Relaxed point defects in Nd3TaO7 (C2221)

Each is one defect in a periodic cell, named by the atoms that it adds and removes. Nearby atoms may have rearranged, and its site needn't be the most stable one. Unless it was free, the lattice is the bulk crystal's, which may come from another functional.

One O vacancy (Nd18O41Ta6, charge +2), loosely relaxed in r2SCAN:
65
Lattice="3.8834 -5.4315 -7.6643 3.8834 5.4315 -7.6643 7.7667 0 7.6643" pbc="T T T"
Nd 7.904 -0.062 -11.486
Ta 11.59 0.019 -11.495
Nd 5.879 -2.95 -9.568
O 7.73 -1.578 -9.591
O 11.617 0.64 -9.594
Nd 5.798 2.52 -9.583
O 7.753 1.244 -9.504
O 5.321 -1.366 -7.855
O 10.248 -1.308 -7.936
O 6.407 4.068 -7.923
Ta 11.646 0.013 -7.677
Nd 15.338 -0.002 -7.699
Nd 7.435 -0.1 -7.646
O 5.401 1.288 -7.488
O 6.293 -4.098 -7.415
O 10.377 1.459 -7.401
O 3.828 -4.015 -5.774
Nd 5.644 -2.63 -5.765
Nd 9.804 -2.444 -5.796
O 11.668 -0.588 -5.76
O 7.796 1.491 -5.823
Nd 5.978 2.911 -5.833
O 7.67 -1.431 -5.661
O 3.848 -0.68 -5.702
Nd 9.584 2.932 -5.73
O 3.886 3.946 -5.743
O 9.17 -4.078 -4.104
O 5.491 1.042 -4.053
O 13.046 1.435 -4.061
O 6.193 -4.091 -3.996
O 2.25 1.056 -4.034
O 10.174 1.363 -4.041
Nd 8.081 0.118 -3.859
Ta 11.693 0.027 -3.827
Ta 3.865 0.083 -3.825
O 6.237 4.098 -3.659
O 10.156 -1.269 -3.637
O 13.099 -1.324 -3.604
O 9.191 4.16 -3.57
O 3.844 -1.697 -3.219
O 7.577 -1.447 -2.093
O 11.769 3.978 -2.061
Nd 9.469 -2.825 -1.959
O 11.524 -3.971 -1.925
O 11.651 0.592 -1.904
O 3.867 0.752 -1.92
O 7.841 1.462 -1.887
Nd 5.717 2.518 -1.92
Nd 9.921 2.545 -1.889
Nd 5.836 -2.956 -1.813
O 10.103 -1.252 -0.263
O 5.398 -1.267 -0.202
O 9.328 4.156 -0.208
Ta 3.88 0.032 -0.01
Nd 7.579 0.013 -0.023
Ta 11.588 -0.001 0.009
O 9.321 -4.089 0.156
O 5.377 1.346 0.205
O 10.312 1.411 0.294
Nd 9.778 -2.575 1.809
O 3.859 -0.57 1.912
O 7.704 1.534 1.867
Nd 9.531 2.933 1.92
O 7.77 -1.369 1.95
Nd 7.425 0.109 3.795

One Nd vacancy (Nd17O42Ta6, charge -3), loosely relaxed in r2SCAN:
65
Lattice="3.8834 -5.4315 -7.6643 3.8834 5.4315 -7.6643 7.7667 0 7.6643" pbc="T T T"
Nd 8.015 -0.008 -11.544
Nd 5.699 2.502 -9.664
O 7.748 -1.502 -9.609
O 11.602 0.604 -9.58
O 7.795 1.397 -9.608
Nd 5.947 -2.945 -9.492
O 9.975 -1.291 -7.865
O 5.433 -1.319 -7.848
Ta 3.921 0 -7.667
Nd 7.774 -0.002 -7.672
Ta 11.54 -0.012 -7.66
O 5.424 1.329 -7.517
O 9.98 1.286 -7.456
O 6.605 -3.999 -7.316
Nd 5.936 2.964 -5.877
Nd 9.844 -2.552 -5.761
O 3.937 -0.581 -5.75
Nd 5.696 -2.499 -5.71
O 7.796 -1.406 -5.705
O 11.574 -0.648 -5.744
O 7.74 1.499 -5.712
Nd 9.578 2.887 -5.69
O 3.896 3.861 -5.522
O 3.879 -3.769 -5.448
O 9.155 -4.12 -4.103
O 2.428 1.338 -4.061
O 5.329 1.38 -4.118
O 12.922 1.36 -4.145
O 6.279 -4.105 -4.03
O 10.059 1.266 -4.007
Ta 3.944 0.051 -3.853
Nd 7.96 -0.013 -3.811
Ta 11.627 -0.041 -3.814
Ta 7.768 5.414 -3.841
O 6.219 4.137 -3.654
O 13.008 -1.36 -3.559
O 2.448 -1.297 -3.647
O 5.352 -1.296 -3.553
O 10.092 -1.349 -3.611
O 9.031 3.995 -3.543
O 11.647 3.775 -2.264
O 11.67 -3.856 -2.201
Nd 5.696 2.541 -1.961
Nd 9.61 -3.029 -1.886
Nd 5.959 -2.898 -1.886
O 7.814 -1.516 -1.897
O 11.643 0.591 -1.918
O 3.928 0.672 -1.922
O 7.755 1.393 -1.92
Nd 9.863 2.529 -1.872
O 2.725 -1.424 -0.389
O 10.342 -1.403 -0.269
O 8.899 3.978 -0.287
O 5.526 -1.294 -0.163
Ta 3.935 0.003 -0.012
Nd 7.572 -0.001 0.009
O 5.529 1.287 0.167
O 8.897 -4 0.294
O 10.324 1.374 0.284
Nd 9.842 -2.546 1.87
O 7.75 -1.396 1.918
O 3.898 -0.651 1.9
O 7.818 1.501 1.894
Nd 9.609 3.014 1.895
Nd 8.102 0.011 3.84

One Ta vacancy (Nd18O42Ta5, charge -5), loosely relaxed in r2SCAN:
65
Lattice="3.8834 -5.4315 -7.6643 3.8834 5.4315 -7.6643 7.7667 0 7.6643" pbc="T T T"
Nd 8.059 -0.007 -11.418
O 11.651 0.683 -9.583
Nd 5.662 2.594 -9.56
Nd 5.985 -2.963 -9.496
O 7.779 -1.48 -9.53
O 7.757 1.446 -9.534
O 10.273 -1.308 -8.001
O 5.473 -1.254 -7.881
O 5.725 3.98 -7.824
Nd 7.543 0.003 -7.655
Ta 11.662 0.018 -7.72
Ta 3.914 -0.009 -7.623
O 5.708 -3.967 -7.494
O 5.476 1.257 -7.453
O 10.258 1.284 -7.313
Nd 9.865 -2.566 -5.894
O 7.756 -1.454 -5.776
O 3.888 -0.683 -5.766
O 7.794 1.47 -5.784
Nd 5.985 2.963 -5.82
Nd 5.648 -2.574 -5.744
O 11.664 -0.651 -5.748
Nd 9.57 2.967 -5.728
O 3.878 4.041 -5.604
O 3.79 -3.936 -5.508
O 9.143 -4.099 -4.174
O 5.377 1.267 -4.172
O 12.852 1.461 -4.179
O 6.253 -4.136 -4.063
O 2.375 1.328 -4.101
O 10.061 1.277 -4
Nd 8.022 -0.006 -3.872
Ta 11.647 0.014 -3.838
O 10.135 -1.326 -3.651
Ta 3.933 0.051 -3.701
O 2.366 -1.281 -3.62
O 6.186 4.14 -3.599
O 5.197 -1.406 -3.487
O 13.054 -1.292 -3.524
O 9.08 4.042 -3.461
O 11.581 3.943 -2.111
O 11.634 -4.015 -2.037
Nd 9.573 -2.986 -2.009
O 7.814 -1.498 -2.036
O 3.882 0.833 -2.004
O 7.805 1.383 -2
O 11.668 0.665 -1.91
Nd 5.688 2.452 -1.937
Nd 9.846 2.508 -1.857
Nd 5.985 -2.885 -1.801
O 10.335 -1.369 -0.344
O 9.264 4.089 -0.192
O 5.776 -1.486 -0.104
Nd 0.119 0 0.002
Nd 7.453 -0.012 -0.024
O 5.764 1.452 0.091
O 9.27 -4.065 0.183
O 10.379 1.415 0.321
Nd 9.848 -2.493 1.851
O 7.833 1.517 1.944
O 7.804 -1.386 1.955
O 3.884 -0.834 1.98
Nd 9.59 3 1.967
Ta 3.888 -0.066 3.683
Nd 8.087 0.031 3.785

One Ta vacancy (Nd18O42Ta5, charge -4, atomic moments summing to 0.9 μB), loosely relaxed in r2SCAN:
65
Lattice="3.8834 -5.4315 -7.6643 3.8834 5.4315 -7.6643 7.7667 0 7.6643" pbc="T T T"
Nd 8.046 -0.012 -11.432
O 11.646 0.669 -9.586
Nd 5.667 2.577 -9.594
Nd 5.987 -2.956 -9.513
O 7.779 -1.475 -9.539
O 7.754 1.447 -9.548
O 10.265 -1.328 -7.978
O 5.469 -1.271 -7.866
O 5.754 4.029 -7.834
Nd 7.548 0.003 -7.658
Ta 11.656 0.016 -7.72
Ta 3.909 -0.008 -7.623
O 5.745 -4.007 -7.486
O 5.471 1.277 -7.472
O 10.251 1.305 -7.337
Nd 9.861 -2.555 -5.861
O 7.755 -1.455 -5.771
O 3.888 -0.671 -5.762
O 7.792 1.466 -5.781
Nd 5.988 2.957 -5.81
Nd 5.65 -2.559 -5.72
O 11.657 -0.64 -5.747
Nd 9.57 2.958 -5.71
O 3.879 4.033 -5.627
O 3.798 -3.94 -5.549
O 9.142 -4.103 -4.171
O 5.375 1.274 -4.167
O 12.874 1.458 -4.16
O 6.251 -4.133 -4.056
O 2.365 1.328 -4.092
O 10.065 1.279 -3.996
Nd 8.019 -0.002 -3.867
Ta 11.649 0.012 -3.837
O 10.134 -1.331 -3.656
Ta 3.928 0.058 -3.705
O 2.364 -1.281 -3.621
O 6.183 4.138 -3.608
O 5.202 -1.403 -3.499
O 13.059 -1.294 -3.535
O 9.095 4.044 -3.467
O 11.59 3.95 -2.069
O 11.637 -4.008 -2.022
Nd 9.57 -2.986 -2.003
O 7.81 -1.499 -2.021
O 3.888 0.842 -2.004
O 7.804 1.388 -1.99
O 11.667 0.655 -1.91
Nd 5.689 2.458 -1.95
Nd 9.848 2.506 -1.854
Nd 5.984 -2.896 -1.828
O 10.325 -1.364 -0.337
O 9.258 4.093 -0.193
O 5.762 -1.453 -0.111
Nd 0.081 0.007 0.004
Nd 7.508 -0.014 -0.023
O 5.753 1.414 0.099
O 9.262 -4.07 0.186
O 10.37 1.409 0.319
Nd 9.848 -2.491 1.853
O 7.826 1.513 1.938
O 7.8 -1.39 1.955
O 3.887 -0.845 1.98
Nd 9.587 2.998 1.962
Ta 3.89 -0.071 3.686
Nd 8.073 0.03 3.792

One interstitial O atom (Nd18O43Ta6, charge -2), loosely relaxed in r2SCAN:
67
Lattice="3.8834 -5.4315 -7.6643 3.8834 5.4315 -7.6643 7.7667 0 7.6643" pbc="T T T"
Nd 8.007 -0.005 -11.458
Nd 5.965 -2.927 -9.572
O 7.788 -1.484 -9.556
O 11.676 0.649 -9.626
O 7.725 1.419 -9.562
Nd 5.686 2.571 -9.615
O 10.329 -1.378 -7.94
O 6.445 4.08 -7.927
O 5.423 -1.318 -7.822
Nd 7.48 0.008 -7.656
Ta 11.66 0.006 -7.744
O 6.057 -4.212 -7.577
O 5.436 1.31 -7.503
O 10.298 1.373 -7.408
O 7.766 -4.149 -5.751
Nd 9.705 -2.679 -5.802
O 7.768 -1.34 -5.753
O 11.707 -0.545 -5.766
O 7.768 1.447 -5.753
Nd 5.941 2.879 -5.802
O 3.881 4.05 -5.75
O 7.768 4.395 -5.754
O 3.886 -3.922 -5.681
Nd 5.827 -2.675 -5.702
O 3.837 -0.553 -5.741
Nd 9.593 2.879 -5.704
O 5.238 1.374 -4.097
O 12.975 1.429 -4.115
O 2.311 1.336 -4.03
O 10.104 1.31 -4.004
O 9.481 -4.219 -3.929
Nd 8.062 0.008 -3.851
Ta 11.672 0.012 -3.864
O 6.144 -4.12 -3.836
Ta 3.878 0.005 -3.761
O 10.118 -1.319 -3.687
O 6.231 4.187 -3.695
O 5.21 -1.377 -3.564
O 2.335 -1.284 -3.637
O 13.057 -1.315 -3.564
O 9.077 4.072 -3.576
O 7.751 -1.484 -1.951
Nd 5.742 2.55 -2.021
O 11.653 -3.956 -1.923
Nd 9.574 -2.929 -1.936
O 3.859 0.647 -1.881
O 11.654 0.629 -1.922
O 7.809 1.416 -1.944
Nd 9.85 2.57 -1.892
O 11.651 4.007 -1.924
Nd 5.912 -2.884 -1.821
O 10.249 -1.315 -0.281
O 5.417 -1.245 -0.15
O 9.318 4.146 -0.208
Nd 11.53 -5.356 0.001
Nd 7.526 -0.008 -0.049
Ta 11.635 0.011 0.022
O 5.505 1.311 -0.005
O 9.345 -4.096 0.184
Ta 3.852 0.095 0.198
O 10.335 1.43 0.275
O 7.767 1.511 1.834
Nd 9.869 -2.462 1.885
O 7.771 -1.382 1.907
Nd 9.551 2.97 1.934
Ta 3.914 0.094 3.625
Nd 7.899 0.078 3.817

One interstitial O atom (Nd18O43Ta6, charge -1, atomic moments summing to 0.9 μB), loosely relaxed in r2SCAN:
67
Lattice="3.8834 -5.4315 -7.6643 3.8834 5.4315 -7.6643 7.7667 0 7.6643" pbc="T T T"
Nd 7.995 -0.011 -11.464
Nd 5.683 2.522 -9.652
Nd 5.963 -2.923 -9.574
O 7.791 -1.487 -9.567
O 11.661 0.654 -9.633
O 7.72 1.421 -9.571
O 6.462 4.084 -7.961
O 10.306 -1.372 -7.933
O 5.429 -1.331 -7.82
Nd 7.5 0.005 -7.657
Ta 11.647 0.005 -7.748
O 6.048 -4.271 -7.577
Ta 3.877 0.001 -7.639
O 5.443 1.307 -7.509
O 10.287 1.376 -7.411
O 7.768 -4.124 -5.755
Nd 9.723 -2.651 -5.804
O 7.766 -1.337 -5.751
O 11.69 -0.556 -5.77
O 7.768 1.451 -5.755
Nd 5.935 2.864 -5.796
O 3.89 4.058 -5.76
O 7.768 4.402 -5.755
O 3.877 -3.916 -5.678
Nd 5.809 -2.652 -5.7
O 3.85 -0.56 -5.738
Nd 9.601 2.867 -5.706
O 5.249 1.373 -4.093
O 12.96 1.426 -4.125
Ta 7.76 -5.306 -4.049
O 2.327 1.34 -4.03
O 10.095 1.309 -3.996
O 9.483 -4.261 -3.93
Nd 8.044 0.007 -3.851
Ta 11.661 0.002 -3.869
O 6.131 -4.119 -3.848
Ta 3.886 0.006 -3.758
O 10.11 -1.329 -3.687
O 6.258 4.185 -3.69
O 5.225 -1.374 -3.569
O 2.341 -1.283 -3.63
O 13.059 -1.313 -3.567
O 9.082 4.086 -3.552
Nd 5.742 2.551 -2.018
O 11.652 -3.959 -1.921
Nd 9.57 -2.925 -1.935
O 7.748 -1.482 -1.943
O 11.653 0.621 -1.921
O 3.875 0.657 -1.874
O 7.816 1.427 -1.937
Nd 9.857 2.529 -1.862
O 11.654 4.009 -1.913
Nd 5.913 -2.883 -1.824
O 10.247 -1.314 -0.277
O 5.397 -1.246 -0.153
O 9.306 4.145 -0.215
Nd 11.467 -5.329 0.02
Nd 7.551 -0.008 -0.044
O 5.527 1.313 0.003
O 9.323 -4.09 0.185
Ta 3.898 0.13 0.206
O 10.342 1.423 0.28
O 7.774 1.516 1.84
Nd 9.863 -2.46 1.886
O 7.764 -1.373 1.914
Nd 9.557 2.972 1.935
Nd 7.942 0.101 3.806

One interstitial Nd atom (Nd19O42Ta6, charge +3), loosely relaxed in r2SCAN:
67
Lattice="3.8834 -5.4315 -7.6643 3.8834 5.4315 -7.6643 7.7667 0 7.6643" pbc="T T T"
Nd 7.828 0.016 -11.509
O 7.756 -1.695 -9.799
Nd 5.576 -2.72 -9.713
Nd 5.654 2.514 -9.673
O 11.529 0.59 -9.557
O 7.728 1.41 -9.551
O 6.424 4.032 -8.017
O 10.189 -1.495 -7.925
Nd 7.953 -2.416 -7.73
O 5.683 -1.237 -7.745
Ta 11.499 -0.053 -7.655
Nd 15.118 0.023 -7.672
Ta 3.95 -0.028 -7.64
O 5.397 1.404 -7.46
Nd 7.548 0.516 -7.414
O 6.483 -4.079 -7.325
O 10.022 1.24 -7.348
Nd 5.857 3.091 -5.873
O 3.846 -3.913 -5.782
O 3.817 4.098 -5.814
O 7.85 -1.361 -5.73
O 3.85 -0.643 -5.736
O 11.564 -0.609 -5.733
Nd 5.549 -2.466 -5.552
Nd 9.56 2.965 -5.603
Nd 10.081 -2.539 -5.528
O 7.658 1.62 -5.479
O 4.999 1.46 -4.313
O 9.123 -4.079 -4.064
O 13.056 1.408 -4.148
O 6.202 -4.063 -3.994
O 10.151 1.314 -3.99
O 2.226 1.307 -3.896
Ta 7.72 -5.393 -3.845
Ta 3.816 0.029 -3.787
Ta 11.698 0.09 -3.85
O 6.108 4.222 -3.778
O 2.31 -1.302 -3.673
O 13.16 -1.254 -3.72
Nd 8.159 -0.101 -3.73
O 5.226 -1.293 -3.496
O 10.241 -1.341 -3.508
O 8.965 4.027 -3.468
Nd 5.885 2.466 -2.431
O 11.539 -4.078 -1.947
Nd 9.48 -2.987 -1.899
Nd 5.929 -2.936 -1.872
O 7.764 -1.489 -1.854
O 11.765 0.583 -1.92
O 4.011 0.658 -1.893
O 7.791 1.348 -1.932
O 11.609 3.935 -1.875
Nd 9.831 2.507 -1.814
O 10.609 -1.54 -0.38
O 9.191 4.088 -0.163
O 5.426 -1.361 -0.145
Ta 3.897 -0.127 -0.032
Nd 7.466 0.029 0.025
O 9.126 -4.133 0.219
O 10.268 1.232 0.253
O 5.439 1.262 0.298
Nd 9.809 -2.475 1.817
O 7.73 -1.413 1.904
O 3.889 -0.623 1.909
Nd 9.681 2.818 1.928
O 7.824 1.433 1.954
Nd 7.994 -0.072 3.865

One interstitial Nd atom (Nd19O42Ta6, charge +2, atomic moments summing to 0.8 μB), loosely relaxed in r2SCAN:
67
Lattice="3.8834 -5.4315 -7.6643 3.8834 5.4315 -7.6643 7.7667 0 7.6643" pbc="T T T"
Nd 7.84 0.011 -11.504
O 7.776 -1.647 -9.823
Nd 5.641 -2.739 -9.694
Nd 5.654 2.508 -9.678
O 11.54 0.604 -9.568
O 7.733 1.413 -9.561
O 6.458 3.966 -8.012
O 10.17 -1.476 -7.941
Nd 7.879 -2.464 -7.716
O 5.659 -1.245 -7.736
Ta 11.501 -0.061 -7.668
Nd 15.134 0.045 -7.671
Ta 3.952 -0.023 -7.638
O 5.412 1.387 -7.463
Nd 7.573 0.488 -7.428
O 10.026 1.237 -7.356
O 6.418 -4.169 -7.33
Nd 5.86 3.066 -5.862
O 3.845 -3.901 -5.78
O 3.817 4.095 -5.816
O 7.832 -1.345 -5.691
O 3.847 -0.639 -5.729
O 11.584 -0.61 -5.74
Nd 10.027 -2.516 -5.597
Nd 9.561 2.958 -5.606
Nd 5.554 -2.449 -5.546
O 7.67 1.615 -5.504
O 5.02 1.456 -4.29
O 13.037 1.418 -4.152
O 9.137 -4.08 -4.079
O 6.218 -4.057 -4.003
O 10.145 1.321 -3.99
Ta 7.734 -5.391 -3.85
Ta 11.69 0.074 -3.851
O 2.238 1.314 -3.915
Ta 3.822 0.039 -3.779
O 6.124 4.228 -3.783
O 2.309 -1.295 -3.667
O 13.157 -1.243 -3.702
Nd 8.132 -0.087 -3.735
O 5.226 -1.292 -3.487
O 10.221 -1.317 -3.518
O 8.982 4.031 -3.464
Nd 5.873 2.506 -2.371
O 11.547 -4.069 -1.944
Nd 9.496 -2.975 -1.917
Nd 5.937 -2.939 -1.872
O 7.763 -1.491 -1.858
O 11.755 0.593 -1.919
O 3.996 0.664 -1.886
O 7.798 1.36 -1.904
O 11.617 3.943 -1.873
Nd 9.844 2.498 -1.814
O 10.581 -1.52 -0.371
O 9.189 4.091 -0.178
O 5.432 -1.39 -0.146
Ta 3.894 -0.151 -0.025
Nd 7.451 0.028 0.031
O 9.141 -4.127 0.207
O 5.421 1.215 0.319
O 10.293 1.263 0.268
Nd 9.807 -2.476 1.819
O 7.73 -1.412 1.914
O 3.899 -0.647 1.914
O 7.823 1.432 1.934
Nd 9.643 2.841 1.933
Nd 7.994 -0.044 3.859

One interstitial Ta atom (Nd18O42Ta7, charge +5), loosely relaxed in r2SCAN:
67
Lattice="3.8834 -5.4315 -7.6643 3.8834 5.4315 -7.6643 7.7667 0 7.6643" pbc="T T T"
Ta 9.613 -0.012 -13.371
Nd 7.256 -0.142 -11.242
O 7.781 1.452 -9.671
O 11.632 0.698 -9.607
Nd 5.69 2.536 -9.603
Nd 5.958 -3.042 -9.487
O 7.757 -1.551 -9.481
O 4.842 -1.697 -7.928
O 10.201 -1.258 -7.905
O 5.695 0.875 -7.769
Nd 8.01 0.1 -7.668
Ta 11.62 0.061 -7.635
O 10.166 1.361 -7.427
O 6.092 4.22 -7.276
O 6.479 -4.105 -7.138
Nd 5.44 2.197 -5.896
Nd 9.852 -2.558 -5.849
Nd 5.728 -2.218 -5.782
O 7.834 -1.375 -5.807
O 11.676 -0.614 -5.773
O 4.015 -0.37 -5.754
O 4.238 -4.17 -5.69
O 7.61 1.512 -5.697
Nd 9.435 2.918 -5.699
O 4.03 4.202 -5.668
O 6.564 -4.032 -4.351
O 10.123 1.297 -4.098
O 6.088 4.38 -4.06
O 9.555 -4.183 -3.993
O 2.332 1.305 -4.046
O 13.104 1.298 -4.036
Ta 11.571 -0.008 -3.869
Ta 8.065 -5.3 -3.781
O 2.327 -1.387 -3.752
Ta 3.806 -0.073 -3.79
Nd 7.986 -0.006 -3.826
O 5.161 1.356 -3.761
O 10.121 -1.33 -3.704
O 5.233 -1.379 -3.607
O 13.007 -1.394 -3.53
O 8.882 3.899 -3.482
Nd 5.984 2.839 -2.133
Nd 5.98 -2.948 -2.042
O 7.765 -1.533 -2.009
O 11.523 0.597 -1.963
O 11.631 3.931 -2.043
O 11.641 -4.088 -1.912
Nd 9.698 -2.761 -1.889
O 7.813 1.379 -1.899
Nd 9.862 2.439 -1.874
O 3.44 0.24 -1.839
O 9.177 4.108 -0.287
O 5.35 -1.38 -0.25
Nd 11.213 5.286 -0.245
O 9.922 -1.016 -0.14
Nd 7.56 -0.13 -0.091
Ta 11.63 -0.045 -0.094
Ta 4.091 0.054 -0.066
O 5.429 1.369 -0.086
O 9.295 -4.108 0.195
O 10.95 1.776 0.391
O 7.836 1.474 1.711
Nd 9.758 -2.524 1.883
O 7.724 -1.509 1.933
O 4.102 -0.348 1.919
Nd 9.554 2.885 1.929
Nd 8.004 0.047 3.745

One interstitial Ta atom (Nd18O42Ta7, charge +4, atomic moments summing to 0.7 μB), loosely relaxed in r2SCAN:
67
Lattice="3.8834 -5.4315 -7.6643 3.8834 5.4315 -7.6643 7.7667 0 7.6643" pbc="T T T"
Ta 9.595 -0.003 -13.394
Nd 7.273 -0.115 -11.253
O 11.63 0.692 -9.608
O 7.783 1.465 -9.646
Nd 5.708 2.583 -9.552
Nd 5.975 -3.028 -9.503
O 7.766 -1.535 -9.47
O 4.866 -1.687 -7.94
O 10.224 -1.269 -7.908
O 5.692 0.876 -7.752
Nd 8.016 0.097 -7.661
Ta 11.644 0.057 -7.644
O 10.172 1.353 -7.424
O 6.133 4.15 -7.37
O 6.438 -4.114 -7.201
Nd 5.456 2.236 -5.897
Nd 9.858 -2.57 -5.847
Nd 5.721 -2.231 -5.783
O 7.842 -1.38 -5.799
O 11.677 -0.595 -5.767
O 3.989 -0.416 -5.761
O 7.624 1.506 -5.693
Nd 9.443 2.913 -5.702
O 3.998 4.184 -5.661
O 4.171 -4.106 -5.623
O 6.534 -4.006 -4.337
O 2.346 1.308 -4.06
O 10.121 1.302 -4.09
O 9.507 -4.215 -4.016
O 13.094 1.311 -4.018
O 6.039 4.351 -4.026
Ta 11.578 0 -3.863
Ta 7.994 -5.33 -3.801
Ta 3.814 -0.072 -3.808
Nd 7.994 0.001 -3.819
O 5.188 1.336 -3.78
O 2.328 -1.381 -3.735
O 10.129 -1.336 -3.698
O 5.24 -1.377 -3.608
O 13.02 -1.376 -3.534
O 8.813 3.868 -3.48
Nd 5.973 2.828 -2.136
Nd 5.983 -2.95 -2.049
O 7.767 -1.533 -2.011
O 11.511 0.603 -1.955
O 11.63 3.946 -2.05
O 11.661 -4.057 -1.943
Nd 9.679 -2.806 -1.906
O 3.467 0.257 -1.863
O 7.82 1.379 -1.884
Nd 9.868 2.47 -1.861
O 5.365 -1.383 -0.259
O 9.208 4.12 -0.258
Nd 11.308 5.336 -0.195
O 9.928 -1.038 -0.15
Nd 7.566 -0.134 -0.086
Ta 11.626 -0.051 -0.099
Ta 4.066 0.022 -0.079
O 5.407 1.352 -0.059
O 9.293 -4.092 0.191
O 10.949 1.762 0.403
O 7.845 1.477 1.712
Nd 9.79 -2.542 1.898
O 7.726 -1.509 1.937
O 4.068 -0.375 1.9
Nd 9.57 2.916 1.925
Nd 8.008 0.05 3.743

O in place of one Nd atom (Nd17O43Ta6, charge +1), loosely relaxed in r2SCAN:
66
Lattice="3.8834 -5.4315 -7.6643 3.8834 5.4315 -7.6643 7.7667 0 7.6643" pbc="T T T"
Nd 7.596 -0.173 -11.311
O 11.612 0.692 -9.642
Nd 5.724 2.506 -9.637
Nd 5.89 -2.963 -9.489
O 7.715 -1.531 -9.454
O 7.761 1.332 -9.495
O 5.241 -1.249 -8.011
O 6.575 3.93 -7.989
O 10.349 -1.322 -7.938
Ta 11.717 0.002 -7.689
O 6.072 -4.482 -7.485
Nd 7.319 -0.078 -7.546
O 5.285 1.365 -7.384
O 10.451 1.454 -7.392
Nd 9.816 -2.396 -5.751
O 11.761 -0.618 -5.777
O 3.721 -0.442 -5.75
Nd 9.64 2.876 -5.772
Nd 5.967 3.023 -5.779
O 3.851 4.135 -5.767
O 7.834 -1.311 -5.718
O 7.738 1.558 -5.713
O 4.263 -3.798 -5.568
O 5.561 -3.477 -5.371
O 5.967 -4.082 -4.212
O 9.022 -3.98 -4.142
O 13.383 1.258 -4.104
O 5.282 1.391 -4.107
O 10.466 1.446 -4.144
O 2.29 1.348 -3.997
Nd 7.324 -0.086 -3.877
Ta 3.844 0.035 -3.841
Ta 11.738 0.009 -3.845
Ta 7.928 5.35 -3.83
O 2.333 -1.287 -3.637
O 10.374 -1.334 -3.579
O 13.232 -1.335 -3.585
O 9.32 4.14 -3.605
O 6.263 4.247 -3.582
O 5.209 -1.233 -3.396
O 11.594 -4.043 -2
Nd 9.552 -2.874 -1.972
O 7.724 -1.49 -1.994
O 7.742 1.403 -1.986
Nd 9.86 2.428 -1.967
O 3.872 0.722 -1.899
O 11.701 0.703 -1.944
Nd 5.699 2.577 -1.895
O 11.675 3.934 -1.921
Nd 5.884 -2.88 -1.807
O 10.099 -1.285 -0.261
O 9.323 4.117 -0.31
O 5.487 -1.224 -0.187
Nd 7.893 -0.013 -0.05
Nd 11.456 5.372 -0.145
Ta 3.947 0.037 -0.016
Ta 11.61 0.014 0.001
O 10.066 1.337 0.138
O 9.473 -4.146 0.202
O 5.219 1.468 0.257
Nd 9.914 -2.463 1.886
O 7.9 -1.438 1.884
O 3.889 -0.595 1.926
O 7.727 1.489 1.883
Nd 9.573 2.895 1.893
Nd 8.005 0.004 3.781

O in place of one Nd atom (Nd17O43Ta6, charge +3, atomic moments summing to 1.7 μB), loosely relaxed in r2SCAN:
66
Lattice="3.8834 -5.4315 -7.6643 3.8834 5.4315 -7.6643 7.7667 0 7.6643" pbc="T T T"
Nd 7.589 -0.137 -11.356
O 11.616 0.66 -9.65
Nd 5.679 2.499 -9.706
Nd 5.835 -2.894 -9.585
O 7.696 -1.491 -9.499
O 7.744 1.405 -9.497
O 5.283 -1.251 -7.972
O 10.28 -1.297 -7.893
Ta 3.891 0.035 -7.652
Nd 7.34 -0.031 -7.663
Ta 11.666 0.015 -7.681
O 5.331 1.402 -7.424
O 10.373 1.453 -7.439
O 11.752 -0.608 -5.771
Nd 9.704 2.862 -5.762
O 3.852 4.078 -5.755
O 4.353 -3.822 -5.749
Nd 9.884 -2.354 -5.69
O 8.045 -0.909 -5.661
O 3.762 -0.389 -5.728
O 7.733 1.478 -5.69
Nd 5.914 3.027 -5.721
O 5.655 -3.559 -5.459
O 5.966 -4.098 -4.227
O 8.932 -3.917 -4.166
O 13.391 1.271 -4.115
O 5.246 1.438 -4.05
O 10.452 1.423 -4.137
O 2.269 1.345 -3.98
Ta 11.744 0.012 -3.841
Ta 3.814 0.056 -3.821
Nd 7.22 -0.027 -3.719
O 2.325 -1.274 -3.643
O 13.263 -1.332 -3.611
O 6.282 4.248 -3.603
O 9.355 4.174 -3.618
O 10.472 -1.383 -3.531
O 5.17 -1.214 -3.336
O 11.587 -4.065 -1.963
Nd 9.561 -2.876 -1.955
O 7.74 -1.484 -1.965
Nd 9.845 2.419 -1.978
Nd 5.926 -2.933 -1.878
O 11.722 0.699 -1.944
O 7.705 1.421 -1.931
Nd 5.693 2.652 -1.872
O 11.638 3.902 -1.943
O 3.835 0.761 -1.821
O 2.513 -1.31 -0.303
O 9.243 4.093 -0.323
O 10.162 -1.291 -0.246
O 5.536 -1.214 -0.234
Nd 11.291 5.303 -0.168
Ta 4.164 0.041 -0.004
Nd 8.036 -0.013 -0.037
O 2.089 0.062 0.121
O 10.103 1.343 0.142
O 9.397 -4.135 0.219
O 5.097 1.599 0.348
Nd 9.964 -2.459 1.887
O 7.918 -1.461 1.873
O 3.958 -0.665 1.894
O 7.708 1.478 1.883
Nd 9.555 2.876 1.897
Ta 4.055 -0.08 3.818
Nd 7.981 -0.019 3.797
